Relaxed structures: F-43m ZnSe(110) on Fd-3m Gd2Ti2O7(110)

3 cells of ZnSe(110) on 1 of Gd2Ti2O7(110), with [1-1-2] along [1-10]; the film is strained by +3.6% and +3.6% in the plane and −2.2% along its normal. The learned potential PET-MAD placed the film on the substrate, for up to three pairs of terminations. DFT then relaxed up to 6 Å on each side of the interface, with the rest of the substrate held and the rest of the film rigid, and the same atoms of each slab alone.

The interface (24 Gd, 84 O, 30 Se, 24 Ti and 30 Zn atoms), relaxed in r2SCAN+rVV10:
192
Lattice="7.1646 0 0 0 10.1322 0 0 0 56" pbc="T T F"
O 2.019 7.668 7.432
O 5.14 7.67 7.43
Ti 3.579 8.652 7.781
Gd 7.162 9.117 7.756
O 2.165 0.037 7.963
O 5.001 0.038 7.963
O 0.003 0.844 9.095
O -0.001 4.925 9.308
O 3.583 1.971 9.37
O 3.581 5.237 9.377
Gd 1.806 6.44 9.405
Gd 5.359 6.439 9.404
O 7.163 7.857 9.438
Ti 1.88 1.105 9.462
Ti 5.284 1.106 9.46
O 3.582 8.11 9.495
O 1.452 2.629 10.685
O 5.713 2.629 10.682
Gd 3.585 3.728 10.879
Ti 0 3.934 10.861
O 2.018 10.125 10.894
O 5.145 10.126 10.893
Gd 0.002 8.747 11.383
Ti 3.584 8.808 11.351
O 1.447 5.11 11.498
O 5.716 5.109 11.495
O 2.129 7.631 11.54
O 5.037 7.632 11.541
O 3.581 2.607 12.882
O 7.163 3.006 12.944
O 3.583 9.737 12.945
O 7.163 0.065 13.002
Gd 1.729 1.419 12.954
Gd 5.431 1.415 12.958
O 3.585 5.589 13.007
Ti 1.809 6.254 12.97
Ti 5.376 6.258 12.971
O 0 7.163 12.984
O 1.461 5.066 14.404
O 5.704 5.066 14.404
O 2.122 7.599 14.404
O 5.043 7.599 14.404
Ti 0 3.8 14.734
Gd 3.582 3.8 14.734
Gd 0 8.866 14.734
Ti 3.582 8.866 14.734
O 2.122 0 15.065
O 5.043 0 15.065
O 1.461 2.533 15.065
O 5.704 2.533 15.065
O 0 0.468 16.525
Ti 1.791 1.266 16.525
Ti 5.373 1.266 16.525
O 3.582 2.066 16.525
O 0 4.598 16.525
O 3.582 5.066 16.525
Gd 1.791 6.333 16.525
Gd 5.373 6.333 16.525
O 0 7.599 16.525
O 3.582 8.067 16.525
O 2.122 0 17.986
O 5.043 0 17.986
O 1.461 2.533 17.986
O 5.704 2.533 17.986
Ti 0 3.8 18.317
Gd 3.582 3.8 18.317
Gd 0 8.866 18.317
Ti 3.582 8.866 18.317
O 1.461 5.066 18.647
O 5.704 5.066 18.647
O 2.122 7.599 18.647
O 5.043 7.599 18.647
O 0 0 20.108
Gd 1.791 1.266 20.108
Gd 5.373 1.266 20.108
O 3.582 2.533 20.108
O 0 3.001 20.108
O 3.582 5.534 20.108
Ti 1.791 6.333 20.108
Ti 5.373 6.333 20.108
O 0 7.132 20.108
O 3.582 9.665 20.108
O 1.461 5.066 21.568
O 5.704 5.066 21.568
O 2.122 7.599 21.568
O 5.043 7.599 21.568
Ti 0 3.8 21.899
Gd 3.582 3.8 21.899
Gd 0 8.866 21.899
Ti 3.582 8.866 21.899
O 2.122 0 22.229
O 5.043 0 22.229
O 1.461 2.533 22.229
O 5.704 2.533 22.229
O 7.162 0.524 23.646
Ti 1.777 1.2 23.66
Ti 5.374 1.197 23.672
O 3.576 2.06 23.673
O 7.107 4.628 23.704
O 3.609 5.1 23.673
Gd 5.353 6.434 23.657
Gd 1.881 6.49 23.711
O 3.618 8.086 23.686
O 0.008 7.669 23.756
O 2.116 0.027 25.143
O 5.026 0.015 25.126
O 1.44 2.542 25.114
O 5.691 2.551 25.131
Gd 3.565 3.655 25.331
Ti 7.158 3.725 25.34
O 1.595 5.071 25.671
Gd 0.008 8.813 25.737
Ti 3.573 9.011 25.736
O 5.625 5.051 25.881
O 2.159 7.669 25.865
O 5.066 7.672 25.989
Ti 1.765 6.162 27.131
O 7.155 3.043 27.157
Ti 5.493 6.272 27.213
O 7.114 0.143 27.303
Gd 1.755 1.332 27.258
Gd 5.339 1.374 27.333
O 0.068 7.035 27.28
O 3.563 9.953 27.316
O 3.51 2.83 27.353
O 3.631 5.999 27.658
O 1.444 4.884 28.361
Ti 7.157 3.6 28.898
O 5.795 5.299 28.958
Gd 3.663 4.167 29.099
O 5.567 2.762 29.173
O 1.208 2.256 29.297
Se 6.253 8.299 30.738
Zn 6.37 5.9 30.813
Se 3.73 1.256 30.967
Zn 1.493 2.117 31.223
Se 1.39 4.68 31.244
Zn 4.134 9.09 31.467
Se 4.989 4.761 32.707
Zn 4.954 2.233 32.82
Zn 0.158 8.939 32.834
Se 2.535 8.073 32.934
Se 0.095 1.293 32.968
Zn 2.678 5.602 33.067
Se 3.763 1.366 34.835
Zn 6.162 5.565 34.787
Se 6.138 8.072 34.827
Zn 1.414 2.195 34.851
Se 1.352 4.694 34.912
Zn 3.8 8.994 34.869
Se 0.179 1.332 36.789
Zn 4.993 2.203 36.789
Se 4.956 4.71 36.789
Zn 2.605 5.58 36.789
Se 2.567 8.087 36.789
Zn 0.217 8.957 36.789
Se 3.761 1.332 38.741
Zn 1.411 2.203 38.742
Se 1.373 4.71 38.741
Zn 6.187 5.58 38.742
Se 6.15 8.087 38.741
Zn 3.799 8.957 38.742
Se 0.179 1.332 40.693
Zn 4.993 2.203 40.694
Se 4.956 4.71 40.693
Zn 2.605 5.58 40.694
Se 2.567 8.087 40.693
Zn 0.217 8.957 40.694
Se 3.761 1.332 42.646
Zn 1.411 2.203 42.647
Se 1.373 4.71 42.646
Zn 6.187 5.58 42.647
Se 6.15 8.087 42.646
Zn 3.799 8.957 42.647
Se 0.192 1.34 44.607
Zn 5.002 2.206 44.576
Se 4.968 4.718 44.607
Zn 2.614 5.583 44.576
Se 2.58 8.095 44.607
Zn 0.226 8.961 44.576
Se 3.763 1.334 46.55
Se 1.375 4.711 46.55
Se 6.151 8.089 46.55
Zn 1.417 2.205 46.607
Zn 6.193 5.582 46.607
Zn 3.805 8.96 46.607
Zn 5.339 2.452 47.999
Zn 2.951 5.829 47.999
Zn 0.563 9.207 47.999
Se 0.26 1.392 48.594
Se 5.036 4.769 48.594
Se 2.648 8.147 48.594

The strained slab of F-43m ZnSe(110) alone (30 Se and 30 Zn atoms), relaxed in r2SCAN+rVV10:
60
Lattice="7.1646 0 0 0 10.1322 0 0 0 32" pbc="T T F"
Se 3.862 1.366 7.125
Se 1.473 4.744 7.123
Se 6.249 8.122 7.125
Zn 1.778 2.426 7.716
Zn 6.553 5.804 7.717
Zn 4.165 9.18 7.718
Zn 5.017 2.186 9.109
Zn 2.628 5.563 9.108
Zn 0.24 8.943 9.109
Se 0.201 1.316 9.168
Se 4.977 4.69 9.169
Se 2.588 8.069 9.171
Se 3.793 1.327 11.112
Zn 1.436 2.193 11.141
Se 1.404 4.705 11.111
Zn 6.211 5.571 11.14
Se 6.181 8.083 11.111
Zn 3.824 8.948 11.141
Se 0.193 1.32 13.071
Zn 5.006 2.191 13.072
Se 4.969 4.698 13.071
Zn 2.618 5.568 13.072
Se 2.581 8.075 13.071
Zn 0.23 8.946 13.072
Se 3.775 1.32 15.024
Zn 1.424 2.191 15.024
Se 1.387 4.698 15.024
Zn 6.201 5.568 15.024
Se 6.163 8.075 15.024
Zn 3.812 8.946 15.024
Se 0.193 1.32 16.976
Zn 5.006 2.191 16.977
Se 4.969 4.698 16.976
Zn 2.618 5.568 16.977
Se 2.581 8.075 16.976
Zn 0.23 8.946 16.977
Se 3.775 1.32 18.928
Zn 1.424 2.191 18.929
Se 1.387 4.698 18.928
Zn 6.201 5.568 18.929
Se 6.163 8.075 18.928
Zn 3.812 8.946 18.929
Se 0.205 1.328 20.889
Zn 5.015 2.194 20.859
Se 4.982 4.706 20.889
Zn 2.627 5.572 20.859
Se 2.594 8.083 20.889
Zn 0.239 8.949 20.859
Se 3.777 1.322 22.832
Se 1.388 4.7 22.832
Se 6.165 8.077 22.832
Zn 1.43 2.193 22.889
Zn 6.206 5.571 22.889
Zn 3.818 8.948 22.889
Zn 5.353 2.44 24.282
Zn 2.964 5.818 24.282
Zn 0.576 9.195 24.282
Se 0.273 1.38 24.877
Se 5.05 4.758 24.877
Se 2.662 8.135 24.877
